Relaxed surfaces of Nb3W5 (Im-3m)

Miller indices refer to the conventional cell with roughly a = 6.4 Å. A slab's termination, or an adsorbate's site, needn't be the most stable one. Unless it was free, the lattice is the bulk crystal's, which may come from another functional.

A (111) slab (15 Nb and 25 W atoms), relaxed in RPBE with the first 23 atoms held:
40
Lattice="9.1551 0 0 4.5775 7.9285 0 0 0 24.1239" pbc="T T F"
W 4.578 2.685 6.504
W 6.71 6.625 6.466
W 11.601 6.625 6.466
Nb 6.95 3.941 7.103
Nb 11.36 3.941 7.103
Nb 9.155 7.915 7.124
W 9.155 0.047 7.235
W 4.578 5.259 7.89
W 2.339 1.307 7.959
W 6.816 1.307 7.959
W 9.155 5.326 8.005
Nb 9.155 2.654 8.878
W 4.578 2.661 8.978
Nb 6.854 6.591 8.98
Nb 11.456 6.591 8.98
W 0 0 9.878
W 4.578 0 9.878
W 2.289 3.964 9.878
W 6.866 3.964 9.878
Nb 2.289 1.321 10.812
Nb 6.866 1.321 10.812
Nb 4.578 5.286 10.812
W 9.155 5.286 10.812
W 9.155 2.641 11.775
W 4.578 2.65 11.77
W 6.855 6.604 11.777
W 11.455 6.604 11.777
Nb 9.155 7.918 12.623
W 0 0 12.736
Nb 6.888 3.966 12.766
Nb 11.422 3.966 12.766
W 2.293 1.3 13.564
W 6.862 1.3 13.564
W 4.578 5.303 13.553
W 9.155 5.312 13.56
W 4.578 2.651 14.32
Nb 9.155 2.6 14.41
Nb 6.846 6.615 14.455
Nb 11.464 6.615 14.455
W 4.578 0.079 15.119

A (111) slab with N added as an adsorbate (1 N, 15 Nb and 25 W atoms), relaxed in RPBE with the first 23 atoms held:
41
Lattice="9.1551 0 0 4.5775 7.9285 0 0 0 24.1239" pbc="T T F"
W 4.578 2.685 6.504
W 6.71 6.625 6.466
W 11.601 6.625 6.466
Nb 6.95 3.941 7.103
Nb 11.36 3.941 7.103
Nb 9.155 7.915 7.124
W 9.155 0.047 7.235
W 4.578 5.259 7.89
W 2.339 1.307 7.959
W 6.816 1.307 7.959
W 9.155 5.326 8.005
Nb 9.155 2.654 8.878
W 4.578 2.661 8.978
Nb 6.854 6.591 8.98
Nb 11.456 6.591 8.98
W 0 0 9.878
W 4.578 0 9.878
W 2.289 3.964 9.878
W 6.866 3.964 9.878
Nb 2.289 1.321 10.812
Nb 6.866 1.321 10.812
Nb 4.578 5.286 10.812
W 9.155 5.286 10.812
W 4.57 2.632 11.773
W 9.15 2.664 11.784
W 6.877 6.588 11.78
W 11.459 6.594 11.79
Nb 9.15 7.915 12.634
W 9.155 0.008 12.731
Nb 6.876 3.947 12.791
Nb 11.44 3.976 12.77
W 4.607 5.257 13.528
W 2.285 1.318 13.563
W 6.856 1.305 13.589
W 9.204 5.35 13.695
W 4.543 2.65 14.343
Nb 9.128 2.572 14.412
Nb 6.746 6.672 14.433
Nb 11.735 6.684 14.556
W 4.497 0.006 15.169
N 9.959 6.182 15.388

A (111) slab with N added as an adsorbate (1 N, 15 Nb and 25 W atoms), relaxed in RPBE with the first 21 atoms held:
41
Lattice="9.1551 0 0 4.5775 7.9285 0 0 0 24.1239" pbc="T T F"
W 4.578 0.083 6.512
Nb 9.155 2.6 7.233
Nb 6.847 6.617 7.188
Nb 11.463 6.617 7.188
W 4.578 2.65 7.322
W 2.291 1.301 8.07
W 6.864 1.301 8.07
W 4.578 5.306 8.084
W 9.155 5.31 8.073
W 0 0 8.897
Nb 6.888 3.966 8.866
Nb 11.422 3.966 8.866
Nb 9.155 7.919 9.006
W 4.578 2.643 9.878
W 9.155 2.643 9.878
W 6.866 6.607 9.878
W 11.444 6.607 9.878
Nb 2.289 1.321 10.812
Nb 6.866 1.321 10.812
Nb 4.578 5.286 10.812
W 9.155 5.286 10.812
W 4.599 0.022 11.803
W 6.851 3.962 11.792
W 11.421 3.95 11.789
W 4.573 7.919 11.77
Nb 6.872 6.612 12.645
Nb 9.121 2.628 12.713
W 4.58 2.657 12.69
Nb 11.46 6.582 12.699
W 9.096 5.381 13.611
W 2.359 1.266 13.652
W 6.816 1.302 13.699
W 4.606 5.261 13.869
W 9.155 0.103 14.414
Nb 11.03 3.783 14.546
Nb 6.994 3.91 14.548
Nb 4.627 0.023 14.601
W 4.535 2.866 15.193
W 11.762 6.504 15.247
W 6.738 6.643 15.153
N 3.468 4.626 15.551

A (111) slab with N added as an adsorbate (1 N, 15 Nb and 25 W atoms), relaxed in RPBE with the first 23 atoms held:
41
Lattice="9.1551 0 0 4.5775 7.9285 0 0 0 24.1239" pbc="T T F"
W 4.578 2.685 6.504
W 6.71 6.625 6.466
W 11.601 6.625 6.466
Nb 6.95 3.941 7.103
Nb 11.36 3.941 7.103
Nb 9.155 7.915 7.124
W 9.155 0.047 7.235
W 4.578 5.259 7.89
W 2.339 1.307 7.959
W 6.816 1.307 7.959
W 9.155 5.326 8.005
Nb 9.155 2.654 8.878
W 4.578 2.661 8.978
Nb 6.854 6.591 8.98
Nb 11.456 6.591 8.98
W 0 0 9.878
W 4.578 0 9.878
W 2.289 3.964 9.878
W 6.866 3.964 9.878
Nb 2.289 1.321 10.812
Nb 6.866 1.321 10.812
Nb 4.578 5.286 10.812
W 9.155 5.286 10.812
W 9.18 2.631 11.77
W 4.581 2.663 11.791
W 6.841 6.594 11.797
W 11.424 6.614 11.776
Nb 4.558 0.003 12.648
W 9.165 0.034 12.734
Nb 11.41 3.934 12.77
Nb 6.921 3.956 12.807
W 4.429 5.404 13.503
W 2.31 1.277 13.626
W 6.879 1.285 13.559
W 9.167 5.308 13.555
Nb 9.185 2.578 14.422
W 4.702 2.733 14.36
Nb 6.812 6.444 14.485
Nb 11.399 6.657 14.481
N 5.778 4.482 14.706
W 4.577 0.108 15.153

A (111) slab (15 Nb and 25 W atoms), relaxed in RPBE with the first 21 atoms held:
40
Lattice="9.1551 0 0 4.5775 7.9285 0 0 0 24.1239" pbc="T T F"
W 4.578 0.083 6.512
Nb 9.155 2.6 7.233
Nb 6.847 6.617 7.188
Nb 11.463 6.617 7.188
W 4.578 2.65 7.322
W 2.291 1.301 8.07
W 6.864 1.301 8.07
W 4.578 5.306 8.084
W 9.155 5.31 8.073
W 0 0 8.897
Nb 6.888 3.966 8.866
Nb 11.422 3.966 8.866
Nb 9.155 7.919 9.006
W 4.578 2.643 9.878
W 9.155 2.643 9.878
W 6.866 6.607 9.878
W 11.444 6.607 9.878
Nb 2.289 1.321 10.812
Nb 6.866 1.321 10.812
Nb 4.578 5.286 10.812
W 9.155 5.286 10.812
W 4.578 0.007 11.792
W 9.155 0.011 11.772
W 6.876 3.953 11.792
W 11.434 3.953 11.792
W 4.577 2.66 12.661
Nb 6.853 6.59 12.654
Nb 11.457 6.59 12.654
Nb 9.155 2.651 12.763
W 9.155 5.327 13.641
W 2.335 1.304 13.684
W 6.82 1.304 13.684
W 4.577 5.259 13.747
W 9.155 0.046 14.408
Nb 6.948 3.941 14.544
Nb 11.36 3.94 14.544
Nb 9.155 7.921 14.522
W 4.577 2.684 15.141
W 6.714 6.623 15.172
W 11.595 6.624 15.172

A (111) slab with O added as an adsorbate (15 Nb, 1 O and 25 W atoms), relaxed in RPBE with the first 23 atoms held:
41
Lattice="9.1551 0 0 4.5775 7.9285 0 0 0 24.1239" pbc="T T F"
W 4.578 2.685 6.504
W 6.71 6.625 6.466
W 11.601 6.625 6.466
Nb 6.95 3.941 7.103
Nb 11.36 3.941 7.103
Nb 9.155 7.915 7.124
W 9.155 0.047 7.235
W 4.578 5.259 7.89
W 2.339 1.307 7.959
W 6.816 1.307 7.959
W 9.155 5.326 8.005
Nb 9.155 2.654 8.878
W 4.578 2.661 8.978
Nb 6.854 6.591 8.98
Nb 11.456 6.591 8.98
W 0 0 9.878
W 4.578 0 9.878
W 2.289 3.964 9.878
W 6.866 3.964 9.878
Nb 2.289 1.321 10.812
Nb 6.866 1.321 10.812
Nb 4.578 5.286 10.812
W 9.155 5.286 10.812
W 4.585 2.64 11.772
W 9.158 2.641 11.765
W 6.845 6.599 11.758
W 11.454 6.618 11.773
Nb 9.149 7.911 12.628
W 4.58 7.914 12.74
Nb 6.876 3.974 12.769
Nb 11.436 3.975 12.752
W 2.315 1.295 13.546
W 4.562 5.295 13.55
W 9.161 5.33 13.538
W 6.862 1.307 13.58
W 4.603 2.637 14.344
Nb 9.19 2.622 14.375
Nb 6.804 6.603 14.534
Nb 11.483 6.659 14.471
W 4.561 0.085 15.247
O 7.782 7.167 16.257

A (111) slab with O added as an adsorbate (15 Nb, 1 O and 25 W atoms), relaxed in RPBE with the first 21 atoms held:
41
Lattice="9.1551 0 0 4.5775 7.9285 0 0 0 24.1239" pbc="T T F"
W 4.578 0.083 6.512
Nb 9.155 2.6 7.233
Nb 6.847 6.617 7.188
Nb 11.463 6.617 7.188
W 4.578 2.65 7.322
W 2.291 1.301 8.07
W 6.864 1.301 8.07
W 4.578 5.306 8.084
W 9.155 5.31 8.073
W 0 0 8.897
Nb 6.888 3.966 8.866
Nb 11.422 3.966 8.866
Nb 9.155 7.919 9.006
W 4.578 2.643 9.878
W 9.155 2.643 9.878
W 6.866 6.607 9.878
W 11.444 6.607 9.878
Nb 2.289 1.321 10.812
Nb 6.866 1.321 10.812
Nb 4.578 5.286 10.812
W 9.155 5.286 10.812
W 4.583 0.009 11.78
W 9.139 0.011 11.777
W 6.871 3.95 11.787
W 2.285 3.956 11.775
Nb 6.846 6.592 12.645
W 4.565 2.66 12.667
Nb 11.45 6.592 12.679
Nb 9.186 2.667 12.778
W 9.148 5.331 13.589
W 2.318 1.294 13.656
W 6.822 1.3 13.691
W 4.567 5.293 13.699
W 9.153 0.037 14.418
Nb 6.93 3.976 14.516
Nb 9.125 7.926 14.519
Nb 11.403 3.956 14.623
W 4.605 2.645 15.143
W 6.727 6.6 15.175
W 11.526 6.731 15.339
O 11.359 5.123 16.307

A (111) slab with O added as an adsorbate (15 Nb, 1 O and 25 W atoms), relaxed in RPBE with the first 21 atoms held:
41
Lattice="9.1551 0 0 4.5775 7.9285 0 0 0 24.1239" pbc="T T F"
W 4.578 0.083 6.512
Nb 9.155 2.6 7.233
Nb 6.847 6.617 7.188
Nb 11.463 6.617 7.188
W 4.578 2.65 7.322
W 2.291 1.301 8.07
W 6.864 1.301 8.07
W 4.578 5.306 8.084
W 9.155 5.31 8.073
W 0 0 8.897
Nb 6.888 3.966 8.866
Nb 11.422 3.966 8.866
Nb 9.155 7.919 9.006
W 4.578 2.643 9.878
W 9.155 2.643 9.878
W 6.866 6.607 9.878
W 11.444 6.607 9.878
Nb 2.289 1.321 10.812
Nb 6.866 1.321 10.812
Nb 4.578 5.286 10.812
W 9.155 5.286 10.812
W 0 0 11.758
W 4.578 0.019 11.789
W 6.88 3.949 11.805
W 11.43 3.949 11.805
W 4.578 2.675 12.684
Nb 6.847 6.587 12.652
Nb 11.463 6.587 12.652
Nb 9.155 2.622 12.784
W 9.155 5.423 13.597
W 2.35 1.282 13.673
W 6.805 1.282 13.673
W 4.578 5.233 13.767
W 9.155 0.004 14.389
Nb 4.578 0 14.53
Nb 7.002 3.932 14.555
Nb 11.308 3.932 14.555
O 9.155 3.694 14.769
W 4.578 2.685 15.161
W 6.705 6.656 15.178
W 11.605 6.656 15.178

A (111) slab with O added as an adsorbate (15 Nb, 1 O and 25 W atoms), relaxed in RPBE with the first 23 atoms held:
41
Lattice="9.1551 0 0 4.5775 7.9285 0 0 0 24.1239" pbc="T T F"
W 4.578 2.685 6.504
W 6.71 6.625 6.466
W 11.601 6.625 6.466
Nb 6.95 3.941 7.103
Nb 11.36 3.941 7.103
Nb 9.155 7.915 7.124
W 9.155 0.047 7.235
W 4.578 5.259 7.89
W 2.339 1.307 7.959
W 6.816 1.307 7.959
W 9.155 5.326 8.005
Nb 9.155 2.654 8.878
W 4.578 2.661 8.978
Nb 6.854 6.591 8.98
Nb 11.456 6.591 8.98
W 0 0 9.878
W 4.578 0 9.878
W 2.289 3.964 9.878
W 6.866 3.964 9.878
Nb 2.289 1.321 10.812
Nb 6.866 1.321 10.812
Nb 4.578 5.286 10.812
W 9.155 5.286 10.812
W 4.578 2.648 11.774
W 9.155 2.641 11.772
W 6.855 6.606 11.772
W 11.455 6.606 11.772
Nb 9.155 7.906 12.616
W 4.578 7.924 12.738
Nb 6.884 3.97 12.766
Nb 11.426 3.97 12.766
W 2.318 1.286 13.571
W 6.837 1.286 13.571
W 4.578 5.309 13.553
W 9.155 5.344 13.559
W 4.578 2.631 14.324
Nb 9.155 2.607 14.375
Nb 6.833 6.618 14.47
Nb 11.477 6.618 14.47
W 4.578 0.09 15.353
O 4.578 0.057 17.093
